Crystal record: SrP2PtO6 (R-3m)

This crystal was built from SrB2PtO6 (R-3; itself a constructed crystal) by replacing B by P.

How was it computed?
VASP relaxed the cell in r2SCAN, with PBE PAW potentials (O, P, Sr_sv, Pt), a 520 eV cutoff, Gaussian smearing of 0.02 eV. That geometry also served for the hybrid HSE06 (VASP). A copy was also relaxed with PBEsol (VASP).

Computing times, on virtual CPUs of a shared Intel Xeon server
Method | k-points | One run
r2SCAN (VASP) | 6×6×6 | 3.8 min on 1 CPU
PBEsol (VASP) | 6×6×6 | 79 s on 1 CPU
HSE06 (VASP) | 4×4×4 | 8.7 min on 16 CPUs
HSE06+BSE (VASP) | 6×6×6 | 25 min on 16 CPUs
One run is the wall time to compute the 10-atom cell from scratch, at fixed geometry with those k-points, plus any analysis of its bands, orbitals and charges, which differs between methods. The time of a method with +BSE in its name includes its semilocal bands and screening, but not the run whose gap it borrows.

Spin-orbit coupling is left out of the properties listed below, though the crystal holds Pt. The formation energy's elemental references include orthorhombic P. Optical values are for the mean permittivity over polarisations, from direct transitions, broadened by 0.1 eV or more, and lack excitons, local fields and phonons. They have a k-mesh of their own (8×8×8), which can leave them a few per cent off. The onset of absorption is not the band gap. In tests on known crystals, it was typically 23% too low in PBEsol and 8% too low in r2SCAN. For HSE06 they come from the transitions of r2SCAN, all moved by the difference between the direct gaps, which can jump by a few tenths of an eV where that gap changes its k-point or its bands. In tests on transparent crystals, the index at 589 nm was typically 11% too high in PBEsol and 6% too high in r2SCAN, and 3 or 4% off with the hybrid HSE06.

Where are the atoms?
The crystal is trigonal (R-3m). Its primitive cell in POSCAR format:
SrP2PtO6
1.0
-2.6045 4.5111 0
-2.6045 -4.5111 0
2.6045 1.5037 5.4336
P O Sr Pt
2 6 1 1
Direct
0.2002 0.4004 0.6007
0.7998 0.5996 0.3993
0.4048 0.8097 0.737
0.5952 0.1903 0.263
0.9273 0.3321 0.737
0.0727 0.6679 0.263
0.4048 0.3321 0.737
0.5952 0.6679 0.263
0 0 0
0.5 0 0.5

Pt has 6 O at 2.03 Å.

What does the calculation predict?
Property | r2SCAN | HSE06 | PBEsol
Band gap (eV) | 1.44 | 2.42 | 1.39
Formation energy (eV/atom) | −1.871 | n/a | −1.780
Volume per atom (Å³) | 12.77 | n/a | 12.62
Onset of strong absorption (10 per μm), in eV | 4.24 | n/a | n/a
Reflectance at 589 nm (%) | 14.7 | 14.9 | 16.3
Refractive index at 589 nm | 2.20 | 2.26 | 2.32

In r2SCAN the gap is indirect; the valence edge is mainly O p and P p; the conduction edge is mainly Pt d and O p. Excitons were added by the Bethe-Salpeter equation (HSE06+BSE, in VASP), on r2SCAN bands moved rigidly to the gap of HSE06. In tests, such excitons' binding energies lay 10 to 90% above those of published calculations. The ions are held still. In a polar crystal their screening weakens the real binding, at times severalfold if it is well under 1 eV. HSE06's gap is often 1 to 3 eV too narrow in a wide-gap crystal, and about 1 eV in a thin film, which puts the excitons too low by as much, and an index up to 15% too high. In HSE06+BSE, the lowest direct exciton's binding energy is 0.90 eV and the lowest bright exciton's energy is 1.95 eV. The binding energy counts from the smallest direct gap, and that exciton is dark or weak.

What is known of its stability?
At 0 K, PBEsol finds it unstable against strain.